Relaxed point defects in AgLiInAlO4 (P21/m)

Each is one defect in a periodic cell, named by the atoms that it adds and removes. Nearby atoms may have rearranged, and its site needn't be the most stable one. Unless it was free, the lattice is the bulk crystal's, which may come from another functional.

Cd in place of one In atom (Ag12Al12CdIn11Li12O48, charge -1), loosely relaxed in r2SCAN:
96
Lattice="5.3728 -9.0184 0.0244 5.3728 9.0184 0.0244 0.1284 0 11.0696" pbc="T T T"
Ag 1.273 0.747 0.034
Ag 6.673 0.747 0.047
Ag 6.656 -5.266 0.052
Ag 6.667 -2.265 0.06
Ag 6.667 3.757 0.059
Ag 6.656 6.759 0.051
O 4.246 -0.822 2.05
O 4.245 2.316 2.05
O 4.15 -6.749 2.103
O 6.525 -5.26 2.137
O 4.161 -3.742 2.099
O 6.558 -2.274 2.149
O 9.523 -0.775 2.125
O 1.056 0.746 2.101
O 6.57 0.746 2.129
O 6.558 3.767 2.148
O 4.16 5.237 2.1
O 6.525 6.754 2.135
Al 5.771 -6.773 3.114
Al 5.767 -3.757 3.121
Al 5.779 -0.742 3.117
Cd 3.077 0.747 3.12
Al 5.778 2.236 3.118
Al 5.768 5.251 3.121
Al 5.769 8.267 3.113
In 8.448 -2.28 3.181
In 3.071 -2.21 3.151
In 8.456 0.744 3.177
In 3.071 3.703 3.153
In 8.449 3.778 3.181
O 4.975 -5.231 4.204
O 5.003 -2.253 4.207
O 5.095 0.746 4.205
O 10.346 0.748 4.243
O 5.005 3.748 4.205
O 4.975 6.726 4.203
O 7.333 -3.773 4.254
O 1.883 -0.813 4.256
O 7.359 -0.768 4.257
O 1.882 2.306 4.256
O 7.358 2.262 4.255
O 7.332 5.268 4.254
Li 6.541 -5.261 5.427
Li 6.557 -2.256 5.438
Li 1.212 0.739 5.364
Li 6.589 0.747 5.437
Li 6.556 3.752 5.437
Li 6.54 6.754 5.425
Li 4.329 -6.766 5.646
Li 4.321 -3.746 5.645
Li 4.339 -0.713 5.615
Li 4.337 2.21 5.623
Li 4.317 5.253 5.647
Li 9.699 -0.749 5.671
O 5.864 -6.761 6.937
O 3.542 -5.261 6.875
O 5.874 -3.757 6.926
O 3.545 -2.257 6.872
O 8.915 -2.256 6.899
O 5.88 -0.754 6.924
O 3.547 0.752 6.857
O 8.911 0.751 6.902
O 5.879 2.254 6.924
O 3.545 3.759 6.872
O 5.874 5.259 6.926
O 5.865 8.266 6.934
In 2.427 -3.761 7.94
In 2.425 -0.747 7.924
In 2.424 2.25 7.925
Al 5.107 -8.267 8.001
Al 5.104 -5.262 8.002
In 7.799 -3.757 7.966
Al 5.107 -2.253 7.995
In 7.801 -0.754 7.969
Al 5.105 0.75 7.992
In 7.801 2.257 7.968
Al 5.106 3.755 7.995
Al 5.104 6.763 8.002
O 4.336 -6.765 8.985
O 6.712 -5.263 9.02
O 4.339 -3.757 8.978
O 6.709 -2.255 9.026
O 9.71 -0.751 9.008
O 4.335 -0.749 8.965
O 1.343 0.751 8.997
O 6.707 0.751 9.018
O 4.335 2.251 8.965
O 6.708 3.757 9.025
O 4.339 5.26 8.978
O 6.712 6.765 9.018
Ag 4.211 -6.759 11.078
Ag 4.216 -3.748 11.074
Ag 4.24 -0.754 11.056
Ag 9.585 -0.756 11.101
Ag 4.239 2.255 11.056
Ag 4.217 5.251 11.074

Cd in place of one In atom (Ag12Al12CdIn11Li12O48, charge +1, atomic moments summing to 1.9 μB), loosely relaxed in r2SCAN:
96
Lattice="5.3728 -9.0184 0.0244 5.3728 9.0184 0.0244 0.1284 0 11.0696" pbc="T T T"
Ag 6.65 -5.266 0.049
Ag 6.688 0.745 0.04
Ag 1.207 0.758 0.039
Ag 6.67 -2.267 0.052
Ag 6.688 3.766 0.051
Ag 6.648 6.776 0.05
O 4.232 -0.785 2.026
O 4.232 2.292 2.024
O 4.156 -6.749 2.078
O 6.533 -5.258 2.115
O 4.164 -3.74 2.069
O 6.554 -2.261 2.122
O 9.527 -0.763 2.103
O 1.089 0.754 2.082
O 6.574 0.751 2.106
O 6.556 3.766 2.125
O 4.163 5.244 2.067
O 6.533 6.765 2.117
Al 5.757 -6.76 3.109
Al 5.771 -3.752 3.111
In 3.075 -2.218 3.143
Al 5.792 -0.737 3.107
Al 5.793 2.243 3.105
In 3.074 3.725 3.143
Al 5.771 5.256 3.11
Al 5.756 8.266 3.109
In 8.453 -2.269 3.173
Cd 3.085 0.752 3.181
In 8.457 0.752 3.172
In 8.452 3.774 3.173
O 4.983 -8.266 4.194
O 4.984 -5.226 4.181
O 7.334 -3.763 4.232
O 5.004 -2.242 4.18
O 1.883 -0.804 4.239
O 7.357 -0.762 4.241
O 5.103 0.753 4.181
O 1.885 2.309 4.237
O 7.358 2.265 4.241
O 5.005 3.746 4.179
O 7.335 5.268 4.233
O 4.985 6.729 4.181
Li 6.547 -5.242 5.435
Li 6.563 -2.248 5.433
Li 1.2 0.75 5.382
Li 6.6 0.752 5.442
Li 6.562 3.753 5.433
Li 6.546 6.748 5.434
Li 4.34 -0.74 5.65
Li 4.341 2.243 5.649
Li 4.329 -6.769 5.66
Li 4.321 -3.752 5.658
Li 9.702 -0.745 5.684
Li 4.321 5.255 5.656
O 5.877 -6.764 6.95
O 3.554 -5.256 6.887
O 5.879 -3.756 6.945
O 8.926 -2.259 6.91
O 3.555 -2.25 6.892
O 5.882 -0.755 6.943
O 3.557 0.751 6.885
O 8.922 0.752 6.911
O 5.881 2.256 6.942
O 3.555 3.752 6.891
O 5.878 5.261 6.943
O 5.877 8.269 6.95
In 2.432 -3.758 7.945
In 2.427 -0.749 7.941
In 2.427 2.252 7.94
Al 5.114 -8.267 8.01
Al 5.114 -5.265 8.009
In 7.808 -3.758 7.968
Al 5.118 -2.253 8.006
In 7.811 -0.754 7.972
Al 5.121 0.751 8.002
In 7.81 2.257 7.972
Al 5.119 3.757 8.004
Al 5.114 6.767 8.009
O 4.344 -6.763 8.998
O 6.721 -5.261 9.043
O 4.345 -3.754 9.002
O 6.72 -2.257 9.043
O 9.716 -0.754 9.02
O 4.342 -0.746 8.998
O 1.349 0.752 9.032
O 6.72 0.75 9.035
O 4.343 2.25 8.998
O 6.72 3.759 9.039
O 4.346 5.256 9.002
O 6.719 6.764 9.044
Ag 4.217 -6.751 11.07
Ag 4.236 -3.74 11.069
Ag 4.295 -0.778 11.06
Ag 9.577 -0.771 11.093
Ag 4.305 2.278 11.059
Ag 4.24 5.235 11.068

Cd in place of one In atom (Ag12Al12CdIn11Li12O48, atomic moments summing to 1 μB), loosely relaxed in r2SCAN:
96
Lattice="5.3728 -9.0184 0.0244 5.3728 9.0184 0.0244 0.1284 0 11.0696" pbc="T T T"
Ag 1.244 0.745 0.031
Ag 6.689 0.749 0.047
Ag 6.648 -5.269 0.051
Ag 6.669 -2.266 0.058
Ag 6.68 3.763 0.056
Ag 6.649 6.762 0.05
O 4.235 -0.806 2.034
O 4.237 2.307 2.032
O 4.143 -6.749 2.088
O 6.523 -5.262 2.127
O 4.157 -3.742 2.083
O 6.551 -2.27 2.138
O 9.517 -0.772 2.114
O 1.057 0.748 2.086
O 6.571 0.747 2.125
O 6.553 3.765 2.139
O 4.157 5.241 2.082
O 6.523 6.756 2.128
Al 5.753 -6.773 3.107
Al 5.762 -3.757 3.116
In 3.068 -2.222 3.15
Al 5.784 -0.74 3.116
Al 5.784 2.237 3.114
In 3.072 3.718 3.146
Al 5.763 5.251 3.115
Al 5.755 8.266 3.109
In 8.449 -2.279 3.179
Cd 3.076 0.748 3.152
In 8.456 0.748 3.175
In 8.448 3.774 3.18
O 4.977 -5.231 4.192
O 7.327 -3.77 4.241
O 5 -2.247 4.193
O 1.876 -0.815 4.249
O 7.356 -0.768 4.249
O 5.098 0.746 4.2
O 10.345 0.748 4.231
O 1.877 2.306 4.243
O 7.356 2.261 4.25
O 5 3.741 4.192
O 7.328 5.263 4.244
O 4.976 6.725 4.193
Li 6.538 -5.254 5.431
Li 6.555 -2.253 5.438
Li 1.206 0.741 5.365
Li 6.597 0.748 5.442
Li 6.553 3.749 5.437
Li 6.536 6.746 5.429
Li 4.34 -0.716 5.628
Li 4.339 2.214 5.631
Li 4.327 -6.769 5.653
Li 4.319 -3.747 5.652
Li 9.699 -0.747 5.678
Li 4.317 5.251 5.652
O 5.871 -6.761 6.94
O 3.546 -5.257 6.882
O 5.874 -3.754 6.936
O 3.548 -2.252 6.883
O 8.916 -2.259 6.905
O 5.878 -0.754 6.935
O 3.55 0.751 6.873
O 8.915 0.751 6.907
O 5.877 2.253 6.933
O 3.546 3.753 6.882
O 5.872 5.256 6.934
O 5.87 8.265 6.939
In 2.424 -3.76 7.939
In 2.422 -0.75 7.931
In 2.423 2.25 7.933
Al 5.11 -8.268 8.001
Al 5.108 -5.263 8.003
In 7.799 -3.757 7.965
Al 5.111 -2.254 7.999
In 7.802 -0.757 7.968
Al 5.113 0.751 7.997
In 7.801 2.259 7.966
Al 5.111 3.755 7.998
Al 5.108 6.764 8.002
O 4.338 -6.765 8.984
O 6.714 -5.262 9.032
O 4.339 -3.756 8.988
O 6.712 -2.257 9.036
O 9.711 -0.753 9.008
O 4.337 -0.748 8.984
O 1.344 0.75 9.009
O 6.713 0.75 9.025
O 4.338 2.25 8.984
O 6.712 3.757 9.032
O 4.339 5.257 8.987
O 6.713 6.763 9.029
Ag 4.206 -6.758 11.07
Ag 4.219 -3.747 11.071
Ag 4.276 -0.773 11.059
Ag 9.577 -0.763 11.094
Ag 4.28 2.267 11.058
Ag 4.224 5.242 11.07
